Relaxed structures from a DFT study of one Hf atom on free-standing monolayer h-BN with a six-atom hole (one ring) whose 6 rim atoms each carry one H

They can include metastable forms and reference structures, such as a clean host or a free molecule. Learned potentials proposed many of the starting structures, and made any amorphous part.

A slab (B33H6HfN33), relaxed in r2SCAN+rVV10:
73
Lattice="14.9964 0 0 -7.4982 12.9873 0 0 0 14" pbc="T T F"
H 13.427 0.907 6.06
H 0.031 2.173 6.384
H 5.632 11.873 6.384
H -5.783 11.997 6.895
N -0.012 2.89 7.144
N 4.99 11.552 7.145
N 11.241 0.722 7.156
B 10.005 1.443 7.191
B 12.567 1.402 7.211
N 7.493 2.888 7.238
N 9.991 2.889 7.189
N 12.493 2.89 7.157
B -1.28 3.611 7.212
B 8.749 3.607 7.221
B 11.251 3.6 7.192
N 8.743 5.054 7.24
N -4.941 11.51 7.186
B 3.731 12.289 7.211
N 3.74 0.721 7.348
N 6.244 0.722 7.303
N 8.744 0.723 7.259
B 5 1.444 7.3
B 7.499 1.444 7.264
N 4.993 2.886 7.287
B 1.237 3.604 7.311
B 3.748 3.61 7.311
B 6.248 3.608 7.262
N -1.255 5.052 7.345
N 3.744 5.051 7.332
N 6.243 5.053 7.268
N 11.244 5.052 7.261
B -2.506 5.77 7.341
B 4.996 5.773 7.309
B 7.497 5.771 7.264
B 9.997 5.77 7.267
N 4.996 7.219 7.333
N 7.495 7.219 7.29
N 9.995 7.217 7.306
B 6.246 7.935 7.314
B 8.747 7.934 7.304
B -4.988 10.096 7.316
B 4.995 10.114 7.313
N 2.495 11.548 7.344
B -3.739 12.259 7.314
B 1.247 12.272 7.339
N 2.49 2.881 7.351
N 1.244 5.043 7.408
B -0.009 5.77 7.402
B 2.494 5.771 7.403
N -2.501 7.214 7.404
N -0.001 7.213 7.447
N 2.499 7.215 7.439
B -3.749 7.933 7.377
B -1.252 7.935 7.437
B 3.747 7.941 7.403
N -3.745 9.374 7.4
N -1.248 9.378 7.444
N 1.251 9.381 7.446
N 3.752 9.388 7.409
N 6.248 9.389 7.354
N 8.743 9.387 7.351
B -2.496 10.099 7.414
B 0 10.103 7.436
B 2.497 10.109 7.402
N -2.493 11.543 7.399
N -0.001 11.546 7.402
B -1.247 12.266 7.374
Hf 14.521 0.274 7.456
B 2.531 1.464 7.488
B 1.247 7.938 7.453
B 7.496 10.062 7.491
H 1.545 0.889 7.94
H 7.501 11.204 7.94

A slab (B33H6HfN33), relaxed in r2SCAN+rVV10:
73
Lattice="14.9964 0 0 -7.4982 12.9873 0 0 0 14" pbc="T T F"
H 7.549 11.158 5.643
H 5.774 12.011 6.039
B 4.967 10.065 6.341
N 3.721 9.368 6.443
N 6.236 9.389 6.367
B 7.517 10.178 6.356
N 4.981 11.518 6.432
H 13.509 0.869 6.545
N 4.998 7.224 6.543
B 3.739 7.93 6.528
B 6.25 7.939 6.502
N 8.758 9.397 6.529
B 3.74 12.28 6.535
N 11.25 0.734 6.57
B 9.992 1.46 6.629
B 12.477 1.473 6.595
N 6.253 5.065 6.641
B 5.003 5.782 6.621
B 7.502 5.791 6.621
N 2.496 7.219 6.609
N 7.499 7.231 6.564
N 9.999 7.231 6.643
B 1.248 7.943 6.632
B 8.753 7.968 6.58
N 1.247 9.388 6.621
B -4.987 10.101 6.609
B 2.489 10.103 6.553
N 2.505 11.554 6.597
B 1.251 12.278 6.65
N 3.759 0.74 6.741
N 6.258 0.735 6.706
N 8.752 0.733 6.658
B 5.01 1.458 6.722
B 7.501 1.458 6.683
N 5.008 2.901 6.712
N 7.503 2.9 6.677
N 9.999 2.899 6.654
N 12.493 2.894 6.668
B -1.245 3.625 6.715
B 3.76 3.623 6.716
B 6.255 3.624 6.679
B 8.749 3.625 6.662
B 11.244 3.626 6.667
N -1.25 5.066 6.701
N 1.255 5.065 6.709
N 3.755 5.063 6.67
N 8.749 5.066 6.651
N 11.247 5.065 6.677
B -2.498 5.786 6.684
B 0.002 5.783 6.697
B 2.501 5.779 6.665
B 9.998 5.792 6.657
N -2.494 7.224 6.679
N 0.002 7.225 6.673
B -3.743 7.947 6.657
B -1.247 7.947 6.678
N -3.734 9.382 6.654
N -1.243 9.389 6.682
B -2.494 10.11 6.681
B 0 10.111 6.664
N -4.941 11.522 6.656
N -2.486 11.555 6.7
N 0.008 11.555 6.676
H -5.82 12.011 6.656
B -3.742 12.272 6.704
B -1.244 12.277 6.698
H 1.502 0.871 6.813
B 2.536 1.47 6.775
H 0.007 1.953 6.8
N 2.513 2.897 6.76
N 0.003 2.958 6.773
B 1.256 3.624 6.753
Hf 6.267 10.739 8.357

A slab (B33H6HfN33), relaxed in r2SCAN+rVV10:
73
Lattice="14.9964 0 0 -7.4982 12.9873 0 0 0 14" pbc="T T F"
H -0.038 2.32 6.204
H 13.532 0.88 6.333
H 1.504 0.884 6.575
H 5.707 11.98 6.648
H -5.769 11.986 6.832
N -0.015 2.866 7.087
N -4.928 11.489 7.079
N 4.947 11.505 7.125
B 2.461 1.43 7.196
N 2.488 2.881 7.215
N 12.502 2.892 7.23
B -1.285 3.622 7.218
B 1.26 3.607 7.215
N 6.253 9.363 7.244
N 8.747 9.362 7.229
B -4.982 10.08 7.216
B -3.735 12.252 7.232
N 3.723 0.708 7.263
N 11.286 0.712 7.317
B 4.984 1.424 7.337
B 10.033 1.425 7.345
N 4.992 2.869 7.341
N 10.004 2.873 7.334
B 3.745 3.592 7.309
B 8.754 3.586 7.348
B 11.253 3.592 7.288
N 1.246 5.037 7.345
N 6.247 5.032 7.347
N 8.749 5.033 7.331
N 11.248 5.042 7.318
N -1.25 5.052 7.323
B 7.499 5.748 7.329
B 9.998 5.755 7.325
N 7.499 7.196 7.297
N 9.998 7.2 7.317
B 6.248 7.91 7.296
B 8.75 7.91 7.278
N -3.743 9.361 7.346
B 7.501 10.035 7.252
B 4.991 10.088 7.256
H 7.502 11.262 7.313
B 3.741 12.27 7.29
N 6.244 0.71 7.384
N 8.761 0.711 7.389
B 7.505 1.427 7.383
B 12.612 1.413 7.36
N 7.499 2.87 7.366
B 6.247 3.586 7.356
N 3.746 5.035 7.359
B -2.505 5.766 7.351
B -0.002 5.768 7.368
B 2.501 5.76 7.386
B 4.999 5.753 7.358
N -2.498 7.207 7.396
N 0.003 7.206 7.432
N 2.501 7.202 7.435
N 5 7.198 7.354
B -3.747 7.922 7.359
B -1.249 7.928 7.428
B 3.751 7.923 7.408
N -1.246 9.369 7.443
N 3.753 9.365 7.407
B -2.494 10.09 7.386
B 2.502 10.095 7.433
N -2.491 11.532 7.366
N 2.5 11.535 7.416
B -1.245 12.255 7.41
B 1.254 12.258 7.431
B 1.252 7.928 7.451
N 1.254 9.369 7.468
B 0.004 10.093 7.462
N 0.003 11.535 7.457
Hf -0.221 0.625 7.796

A slab (B33H6HfN33), relaxed in r2SCAN+rVV10:
73
Lattice="14.9964 0 0 -7.4982 12.9873 0 0 0 14" pbc="T T F"
H 0.155 2.555 5.627
H 13.415 0.848 6.014
H 5.79 11.946 6.549
N 0.037 2.889 6.6
B 12.533 1.425 6.729
N 12.506 2.888 6.724
B -1.267 3.623 6.744
N 4.939 11.479 6.831
N 11.273 0.708 6.86
B 11.249 3.596 6.892
N -1.246 5.041 6.93
B 3.743 12.249 6.901
N 8.755 0.71 7.04
B 10.014 1.425 6.958
N 10.005 2.872 6.966
B 1.299 3.626 6.977
N 11.25 5.038 6.986
B -2.503 5.764 7
B 0.005 5.77 7.022
N 2.496 11.532 7.038
B 7.494 1.426 7.104
N 7.499 2.87 7.118
B 8.75 3.587 7.067
N 8.751 5.033 7.112
N 1.254 5.052 7.071
B 9.997 5.756 7.09
N -2.498 7.202 7.08
N 0.001 7.204 7.088
B -1.25 7.928 7.098
B 1.252 7.929 7.139
N -1.248 9.367 7.134
N 1.25 9.368 7.128
N 3.747 9.362 7.148
B 0.001 10.093 7.122
B 2.5 10.091 7.104
B 4.992 10.08 7.056
N 0.002 11.533 7.11
B 1.25 12.255 7.063
Hf 0.119 0.727 7.168
N 6.238 0.71 7.156
B 4.965 1.42 7.209
N 2.485 2.886 7.186
N 4.992 2.87 7.215
B 3.743 3.59 7.219
B 6.243 3.585 7.178
N 3.749 5.04 7.207
N 6.25 5.033 7.193
B 2.509 5.768 7.172
B 5.001 5.756 7.208
B 7.5 5.75 7.177
N 2.501 7.207 7.186
N 5.002 7.201 7.204
N 7.501 7.198 7.219
N 9.999 7.198 7.17
B -3.748 7.923 7.151
B 3.751 7.924 7.193
B 6.251 7.916 7.207
B 8.751 7.915 7.248
N -3.745 9.36 7.22
N 6.257 9.369 7.182
B -2.496 10.092 7.192
N -2.49 11.53 7.212
B -1.249 12.255 7.151
N 3.714 0.705 7.27
B 2.389 1.395 7.264
B 7.499 10.048 7.317
N 8.746 9.364 7.36
B -4.983 10.083 7.395
H 7.488 11.269 7.411
B -3.733 12.261 7.352
N -4.919 11.489 7.569
H -5.703 11.974 7.989
H 1.628 0.902 8.373

A slab (B33H6HfN33, net moment 2 μB), relaxed in r2SCAN+rVV10:
73
Lattice="14.9964 0 0 -7.4982 12.9873 0 0 0 14" pbc="T T F"
H 5.645 11.949 5.895
H 13.554 0.811 6.379
H 1.525 0.894 6.416
B 2.548 1.483 6.591
N 6.253 9.386 6.647
B 4.998 10.085 6.631
H 7.484 11.297 6.556
N 4.981 11.553 6.569
B 3.702 12.294 6.629
N 3.769 0.748 6.676
N 6.264 0.739 6.745
N 8.756 0.734 6.736
N 11.248 0.72 6.731
B 5.02 1.465 6.729
H 0.027 1.954 6.736
N 2.525 2.907 6.688
N 5.019 2.906 6.747
B 1.266 3.631 6.74
B 3.771 3.628 6.742
B 3.758 7.942 6.748
B 6.259 7.935 6.721
N 1.256 9.393 6.737
N 3.756 9.391 6.712
N 8.747 9.4 6.744
B -4.984 10.123 6.748
B 0.003 10.116 6.742
B 2.496 10.112 6.702
B 7.503 10.088 6.668
N -4.939 11.539 6.735
N -2.484 11.561 6.73
N 0.003 11.558 6.733
N 2.486 11.551 6.669
H -5.803 12.056 6.748
B -3.731 12.285 6.709
B -1.242 12.283 6.736
B 1.242 12.282 6.716
B 7.511 1.46 6.758
B 10.007 1.456 6.767
N 7.516 2.901 6.784
N 10.014 2.895 6.824
N 0.018 2.963 6.778
B -1.24 3.628 6.815
B 6.269 3.623 6.775
B 8.769 3.618 6.809
B 11.277 3.61 6.828
N -1.238 5.077 6.797
N 1.268 5.075 6.768
N 3.766 5.069 6.772
N 6.265 5.066 6.783
N 8.764 5.064 6.807
N 11.263 5.061 6.807
B -2.487 5.788 6.8
B 0.011 5.789 6.783
B 2.513 5.788 6.769
B 5.014 5.782 6.772
B 7.516 5.781 6.787
B 10.016 5.782 6.802
N -2.49 7.233 6.788
N 0.01 7.234 6.778
N 2.511 7.232 6.766
N 5.01 7.227 6.75
N 7.51 7.229 6.762
N 10.008 7.23 6.788
B 1.257 7.95 6.762
B 8.761 7.948 6.768
B -3.737 7.953 6.78
B -1.241 7.952 6.776
N -3.739 9.394 6.76
N -1.242 9.395 6.76
B -2.491 10.118 6.752
N 12.521 2.895 6.858
B 12.537 1.433 6.99
Hf 6.193 12.792 8.105

A slab (B33H6HfN33), relaxed in r2SCAN+rVV10:
73
Lattice="14.9964 0 0 -7.4982 12.9873 0 0 0 14" pbc="T T F"
H 0.322 0.193 5.344
H 5.364 11.763 5.348
H 0.007 1.998 5.958
H -5.772 12.006 5.967
N -0.002 2.951 6.309
N -4.951 11.523 6.319
N 4.977 11.541 6.272
N 11.224 0.716 6.417
B 12.541 1.367 6.444
N 12.493 2.836 6.421
B -1.268 3.595 6.432
N 6.225 9.376 6.42
N 8.695 9.415 6.427
B -5.026 10.105 6.441
B 4.975 10.059 6.436
B 7.447 10.19 6.447
B 3.693 12.279 6.435
N 8.727 0.719 6.547
B 9.975 1.444 6.474
N 7.483 2.885 6.524
N 9.981 2.88 6.468
B 1.235 3.612 6.525
B 6.235 3.608 6.542
B 8.733 3.607 6.494
B 11.245 3.582 6.457
N 8.731 5.049 6.486
N 11.231 5.036 6.496
N 6.232 5.05 6.524
B 7.483 5.773 6.495
B 9.981 5.771 6.493
N 4.979 7.211 6.546
N 7.477 7.217 6.471
N 9.969 7.221 6.5
B 6.231 7.929 6.476
B 8.717 7.96 6.461
B -3.761 12.264 6.535
N 3.73 0.726 6.614
N 6.231 0.721 6.588
B 4.985 1.445 6.584
B 7.478 1.443 6.555
N 2.485 2.881 6.608
N 4.984 2.887 6.574
B 3.736 3.607 6.58
N -1.272 5.041 6.571
N 3.732 5.049 6.582
N 1.234 5.052 6.634
B -2.52 5.763 6.565
B -0.024 5.764 6.625
B 2.48 5.768 6.637
B 4.981 5.767 6.552
N -2.524 7.209 6.614
B -3.775 7.936 6.569
B 3.729 7.924 6.609
N -3.776 9.378 6.579
N 3.728 9.375 6.591
B -2.526 10.098 6.633
B 2.473 10.095 6.624
N -2.514 11.542 6.644
N 2.477 11.542 6.592
B -1.27 12.264 6.645
B 1.221 12.268 6.612
N -0.023 7.21 6.67
N 2.48 7.212 6.663
B -1.275 7.93 6.658
B 1.226 7.929 6.678
N -1.273 9.375 6.675
N 1.23 9.377 6.679
B -0.026 10.097 6.682
N -0.02 11.542 6.668
B 2.519 1.463 6.762
Hf 6.929 12.668 6.897
H 1.514 0.884 7.117
H 7.429 12.959 8.656

A slab (B33H6HfN33), relaxed in r2SCAN+rVV10:
73
Lattice="14.9964 0 0 -7.4982 12.9873 0 0 0 14" pbc="T T F"
H 13.492 0.89 5.978
B 12.493 1.473 6.385
N -2.479 7.233 6.444
N 0.023 7.23 6.431
B -1.226 7.951 6.433
N -1.229 9.397 6.445
B 0.025 10.118 6.444
N 8.772 0.74 6.539
N 11.277 0.739 6.538
B 10.02 1.462 6.547
N 10.019 2.905 6.541
N 12.521 2.896 6.519
B 11.267 3.625 6.534
N -1.231 5.071 6.459
N 1.274 5.06 6.517
N 11.269 5.067 6.518
B -2.478 5.79 6.461
B 0.026 5.785 6.469
B 2.523 5.783 6.523
N 2.524 7.229 6.488
B -3.727 7.95 6.518
B 1.275 7.95 6.452
N 1.272 9.395 6.45
B -2.474 10.118 6.517
B 2.523 10.116 6.514
N 0.021 11.562 6.46
N 2.514 11.56 6.506
B -1.223 12.288 6.517
B 1.271 12.284 6.49
N 6.274 0.74 6.569
B 2.47 1.405 6.645
B 5.024 1.465 6.629
B 7.523 1.463 6.559
N 5.021 2.903 6.62
N 7.52 2.906 6.575
B -1.23 3.634 6.593
B 3.761 3.609 6.63
B 6.269 3.628 6.596
B 8.768 3.628 6.561
N 3.77 5.06 6.588
N 6.271 5.071 6.603
N 8.769 5.071 6.574
B 5.019 5.791 6.598
B 7.518 5.795 6.605
B 10.019 5.79 6.55
N 5.025 7.238 6.608
N 7.521 7.239 6.65
N 10.021 7.234 6.569
B 3.773 7.954 6.555
N -3.726 9.398 6.564
N 3.771 9.396 6.583
N -2.476 11.563 6.55
B 3.76 12.278 6.636
Hf -6.974 12.844 6.569
N 3.774 0.74 6.687
N 2.513 2.869 6.67
B 1.275 3.617 6.675
B 6.274 7.971 6.675
B 8.772 7.954 6.664
B -3.7 12.298 6.705
N 0.007 2.968 6.826
N 6.279 9.418 6.779
N 8.784 9.396 6.785
B -4.967 10.094 6.753
B 5.014 10.119 6.762
B 7.537 10.144 6.858
N 4.947 11.54 6.889
N -4.966 11.561 6.909
H -0.043 2.075 7.322
H 5.725 12.054 7.295
H 7.547 11.172 7.6
H -5.388 11.836 7.819
H 14.487 0.394 8.022
